Relaxed structures from a DFT study of CH2NC adsorbed on Al/Co-terminated CoAl(110)

They can include metastable forms and reference structures, such as a clean host or a free molecule. Learned potentials proposed many of the starting structures, and made any amorphous part.

A slab (Al32C2Co32H2N), relaxed in rev-vdW-DF2 with the first 32 atoms held:
69
Lattice="9.8332 0 0 -3.2777 9.2708 0 0 0 25" pbc="T T F"
Al 0 0 6
Co 2.458 0 6
Al 4.917 0 6
Co 7.375 0 6
Co -0.819 2.318 6
Al 1.639 2.318 6
Co 4.097 2.318 6
Al 6.555 2.318 6
Al -1.639 4.635 6
Co 0.819 4.635 6
Al 3.278 4.635 6
Co 5.736 4.635 6
Co -2.458 6.953 6
Al 0 6.953 6
Co 2.458 6.953 6
Al 4.917 6.953 6
Co 0.819 1.159 8.007
Al 3.278 1.159 8.007
Co 5.736 1.159 8.007
Al 8.194 1.159 8.007
Al 0 3.477 8.007
Co 2.458 3.477 8.007
Al 4.917 3.477 8.007
Co 7.375 3.477 8.007
Co -0.819 5.794 8.007
Al 1.639 5.794 8.007
Co 4.097 5.794 8.007
Al 6.555 5.794 8.007
Al -1.639 8.112 8.007
Co 0.819 8.112 8.007
Al 3.278 8.112 8.007
Co 5.736 8.112 8.007
Co 2.445 0.016 10.027
Co -0.806 2.307 10.019
Al 1.628 2.303 10.017
Co 4.076 2.333 10.01
Al 6.548 2.321 10.002
Co 0.843 4.619 10.017
Al 3.284 4.645 10.022
Co 5.728 4.639 9.995
Al 8.186 4.641 10.007
Al 0.004 6.949 10.004
Co 2.462 6.951 9.997
Al 4.917 6.955 10.015
Co 7.371 6.957 9.99
Al 1.649 9.267 10.006
Co 4.104 9.269 9.991
Al 6.555 9.268 10.044
Co 5.753 1.167 11.923
Co 7.355 3.473 11.928
Co -0.821 5.805 11.927
Co 4.106 5.813 11.944
Co 0.819 8.1 11.928
Co 2.399 3.419 12.036
Co 5.731 8.087 11.952
Al 3.376 1.114 12.075
Al 8.149 1.168 12.092
Al -0.078 3.544 12.073
Al 4.918 3.473 12.128
Al 1.632 5.812 12.124
Al 6.562 5.78 12.144
Al -1.615 8.063 12.088
Al 3.267 8.123 12.144
Co 0.738 1.085 12.185
C 1.799 2.473 13.369
C 0.139 0.974 14.144
N 1.459 1.468 14.097
H 9.219 1.708 14.466
H 0.05 0.008 14.648

A slab (Al32C2Co32H2N), relaxed in rev-vdW-DF2 with the first 32 atoms held:
69
Lattice="9.8332 0 0 -3.2777 9.2708 0 0 0 25" pbc="T T F"
Al 0 0 6
Co 2.458 0 6
Al 4.917 0 6
Co 7.375 0 6
Co -0.819 2.318 6
Al 1.639 2.318 6
Co 4.097 2.318 6
Al 6.555 2.318 6
Al -1.639 4.635 6
Co 0.819 4.635 6
Al 3.278 4.635 6
Co 5.736 4.635 6
Co -2.458 6.953 6
Al 0 6.953 6
Co 2.458 6.953 6
Al 4.917 6.953 6
Co 0.819 1.159 8.007
Al 3.278 1.159 8.007
Co 5.736 1.159 8.007
Al 8.194 1.159 8.007
Al 0 3.477 8.007
Co 2.458 3.477 8.007
Al 4.917 3.477 8.007
Co 7.375 3.477 8.007
Co -0.819 5.794 8.007
Al 1.639 5.794 8.007
Co 4.097 5.794 8.007
Al 6.555 5.794 8.007
Al -1.639 8.112 8.007
Co 0.819 8.112 8.007
Al 3.278 8.112 8.007
Co 5.736 8.112 8.007
Al 0 0 10.005
Al 4.917 0 10.019
Co 7.371 0.008 10.002
Al 1.649 2.311 10.022
Co 4.106 2.317 10.001
Al 6.556 2.317 10.029
Co 9.008 2.323 10.005
Al -1.638 4.635 9.995
Co 0.812 4.639 10.005
Al 3.278 4.636 10.005
Co 5.744 4.631 10.005
Co -2.451 6.947 10.005
Al 0.001 6.954 10.029
Co 2.449 6.954 10.002
Al 4.906 6.96 10.022
Co -0.816 9.263 10.001
Co 0.812 1.119 11.936
Co 2.493 3.497 11.936
Co 4.059 5.774 11.938
Co 5.742 8.155 11.938
Co 5.733 1.155 11.951
Co 7.443 3.578 12.015
Co -0.892 5.696 12.016
Co 0.822 8.116 11.952
Al 3.265 1.168 12.135
Al 0.087 3.415 12.115
Al 4.948 3.483 12.15
Al 6.465 5.859 12.102
Al -1.634 8.08 12.15
Al 3.29 8.103 12.135
Al 8.189 1.196 12.154
Al 1.603 5.787 12.154
C -1.636 4.634 13.361
N -1.551 4.572 14.639
C 7.769 4.94 15.75
H 6.879 5.584 15.78
H -1.609 4.611 16.687

A slab (Al32C2Co32H2N), relaxed in rev-vdW-DF2 with the first 32 atoms held:
69
Lattice="9.8332 0 0 -3.2777 9.2708 0 0 0 25" pbc="T T F"
Al 0 0 6
Co 2.458 0 6
Al 4.917 0 6
Co 7.375 0 6
Co -0.819 2.318 6
Al 1.639 2.318 6
Co 4.097 2.318 6
Al 6.555 2.318 6
Al -1.639 4.635 6
Co 0.819 4.635 6
Al 3.278 4.635 6
Co 5.736 4.635 6
Co -2.458 6.953 6
Al 0 6.953 6
Co 2.458 6.953 6
Al 4.917 6.953 6
Co 0.819 1.159 8.007
Al 3.278 1.159 8.007
Co 5.736 1.159 8.007
Al 8.194 1.159 8.007
Al 0 3.477 8.007
Co 2.458 3.477 8.007
Al 4.917 3.477 8.007
Co 7.375 3.477 8.007
Co -0.819 5.794 8.007
Al 1.639 5.794 8.007
Co 4.097 5.794 8.007
Al 6.555 5.794 8.007
Al -1.639 8.112 8.007
Co 0.819 8.112 8.007
Al 3.278 8.112 8.007
Co 5.736 8.112 8.007
Al 0.015 0.014 10.014
Co 2.469 0.015 9.976
Co -0.821 2.326 9.986
Al 1.635 2.32 10.011
Co 4.1 2.311 9.991
Al 6.552 2.316 10.014
Co 0.807 4.633 9.982
Al 3.254 4.606 9.959
Co 5.715 4.649 10.038
Al 8.186 4.638 9.993
Co 2.475 6.947 10.02
Al 0.007 6.957 10.004
Co 7.347 6.959 10.045
Co 4.137 9.248 10.041
Al 1.653 9.269 9.993
Al 4.918 6.948 10.113
Co 5.72 1.132 11.925
Co 0.825 1.188 11.929
Co 2.446 3.481 11.917
Co 7.382 3.499 11.918
Co -0.84 5.787 11.902
Co 0.852 8.144 11.92
Co 3.934 5.566 11.995
Al -1.533 8.127 12.042
Al 3.273 1.183 12.138
Al 8.152 1.262 12.126
Al 0.003 3.488 12.133
Al 1.545 5.804 12.132
Al 4.94 3.402 12.168
Al 6.604 5.724 12.212
Al 3.243 8.133 12.15
Co 5.888 8.391 12.171
C 4.707 6.92 12.898
N 5.884 6.964 13.576
C 6.289 8.188 14.139
H -2.546 8.173 14.588
H 5.529 8.714 14.726

A slab (Al32C2Co32H2N), relaxed in rev-vdW-DF2 with the first 32 atoms held:
69
Lattice="9.8332 0 0 -3.2777 9.2708 0 0 0 25" pbc="T T F"
Al 0 0 6
Co 2.458 0 6
Al 4.917 0 6
Co 7.375 0 6
Co -0.819 2.318 6
Al 1.639 2.318 6
Co 4.097 2.318 6
Al 6.555 2.318 6
Al -1.639 4.635 6
Co 0.819 4.635 6
Al 3.278 4.635 6
Co 5.736 4.635 6
Co -2.458 6.953 6
Al 0 6.953 6
Co 2.458 6.953 6
Al 4.917 6.953 6
Co 0.819 1.159 8.007
Al 3.278 1.159 8.007
Co 5.736 1.159 8.007
Al 8.194 1.159 8.007
Al 0 3.477 8.007
Co 2.458 3.477 8.007
Al 4.917 3.477 8.007
Co 7.375 3.477 8.007
Co -0.819 5.794 8.007
Al 1.639 5.794 8.007
Co 4.097 5.794 8.007
Al 6.555 5.794 8.007
Al -1.639 8.112 8.007
Co 0.819 8.112 8.007
Al 3.278 8.112 8.007
Co 5.736 8.112 8.007
Co 2.429 0.02 10.027
Co -0.815 2.314 9.997
Al 1.647 2.324 10.025
Co 4.098 2.316 10.003
Al 6.553 2.323 10.041
Co 0.827 4.647 9.978
Al 3.288 4.639 10.013
Co 5.757 4.621 10.007
Al 8.188 4.636 10.041
Al 4.916 6.942 10.013
Co -2.456 6.952 10.003
Al 0.001 6.964 10.012
Co 2.46 6.952 9.991
Al 1.629 9.266 10.012
Co 4.089 9.26 9.977
Al 6.552 9.261 10.024
Co 5.712 1.121 11.938
Co 2.485 3.502 11.934
Co -0.792 5.828 11.939
Co 4.107 5.787 11.941
Co 0.819 8.113 11.939
Co 5.721 8.078 11.934
Al 8.152 1.124 11.995
Al 0.018 3.527 11.996
Co 0.819 1.159 12.059
Al 3.285 1.153 12.15
Al 4.928 3.472 12.131
Co 7.386 3.467 12.082
Al 1.657 5.813 12.149
Al 6.564 5.785 12.131
Al -1.631 8.106 12.15
Al 3.266 8.088 12.149
C 0.047 1.7 13.559
C 7.903 3.092 14.07
N -0.752 2.261 14.288
H 7.051 2.604 14.568
H 8.071 4.056 14.572

A slab (Al32C2Co32H2N), relaxed in rev-vdW-DF2 with the first 32 atoms held:
69
Lattice="9.8332 0 0 -3.2777 9.2708 0 0 0 25" pbc="T T F"
Al 0 0 6
Co 2.458 0 6
Al 4.917 0 6
Co 7.375 0 6
Co -0.819 2.318 6
Al 1.639 2.318 6
Co 4.097 2.318 6
Al 6.555 2.318 6
Al -1.639 4.635 6
Co 0.819 4.635 6
Al 3.278 4.635 6
Co 5.736 4.635 6
Co -2.458 6.953 6
Al 0 6.953 6
Co 2.458 6.953 6
Al 4.917 6.953 6
Co 0.819 1.159 8.007
Al 3.278 1.159 8.007
Co 5.736 1.159 8.007
Al 8.194 1.159 8.007
Al 0 3.477 8.007
Co 2.458 3.477 8.007
Al 4.917 3.477 8.007
Co 7.375 3.477 8.007
Co -0.819 5.794 8.007
Al 1.639 5.794 8.007
Co 4.097 5.794 8.007
Al 6.555 5.794 8.007
Al -1.639 8.112 8.007
Co 0.819 8.112 8.007
Al 3.278 8.112 8.007
Co 5.736 8.112 8.007
Al 4.917 0.001 10.037
Co 7.369 -0.001 9.993
Al 9.826 0.004 10.009
Al 1.634 2.322 10.008
Co 4.098 2.312 9.993
Al 6.554 2.316 10.022
Co 9.009 2.322 9.999
Co 0.803 4.649 10.007
Al 3.284 4.63 10.01
Co 5.74 4.633 9.999
Al 8.19 4.629 10.025
Co -2.44 6.942 10.006
Al 0.011 6.969 10.038
Co 2.447 6.96 10.002
Al 4.922 6.95 10.008
Co -0.811 9.264 10.001
Co 0.815 1.173 11.932
Co 2.458 3.466 11.929
Co 7.369 3.469 11.949
Co 4.112 5.794 11.933
Co 5.727 8.108 11.928
Co 5.742 1.166 11.95
Co -0.785 5.843 12.044
Al 3.252 1.18 12.108
Al 8.2 1.153 12.142
Al 0.006 3.48 12.14
Al 4.909 3.479 12.142
Al 1.694 5.756 12.081
Al 6.557 5.801 12.139
Al 3.308 8.096 12.108
Al -1.695 8.152 12.077
Co 0.886 8.207 12.118
C -0.235 6.646 13.504
C 1.008 8.469 14.155
N 0.198 7.286 14.469
H 3.813 0.085 14.602
H 2 8.364 14.62
